Relaxed crystal structures

CoNi5H3 (P31m), relaxed in r2SCAN:
{"group": "P31m", "cell": {"a": 4.38, "c": 4.194}, "sites": [["Co", "1a", 0, 0, 0], ["Ni", "2b", "1/3", "2/3", 0.0077], ["Ni", "3c", 0.3318, 0, 0.5276], ["H", "3c", 0.6604, 0, 0.2794]]}

Co3PtH2 (R-3m), relaxed in r2SCAN:
{"group": "R-3m", "cell": {"a": 2.652, "c": 25.585}, "sites": [["Co", "3a", 0, 0, 0], ["Pt", "3b", 0, 0, 0.5], ["Co", "6c", 0, 0, 0.2519], ["H", "6c", 0, 0, 0.3738]]}

CoPdH2 (C2/m), relaxed in r2SCAN:
{"group": "C2/m", "cell": {"a": 10.062, "b": 2.765, "c": 4.827, "beta": 99.21}, "sites": [["Co", "4i", 0.2464, 0, 0.7544], ["Pd", "2a", 0, 0, 0], ["Pd", "2d", 0, 0.5, 0.5], ["H", "4i", 0.172, 0, 0.0619], ["H", "4i", 0.3275, 0, 0.4481]]}

CoNiH2 (Pmma), relaxed in r2SCAN:
{"group": "Pmcm", "cell": {"a": 2.598, "b": 4.499, "c": 4.34}, "sites": [["Co", "2e", 0, 0.3342, 0.25], ["Ni", "2f", 0.5, 0.8363, 0.25], ["H", "2a", 0, 0, 0], ["H", "2d", 0.5, 0.5, 0]]}

Co2H (P-3m1), relaxed in r2SCAN:
{"group": "P-3m1", "cell": {"a": 2.561, "c": 4.084}, "sites": [["Co", "2d", "1/3", "2/3", 0.2612], ["H", "1a", 0, 0, 0]]}
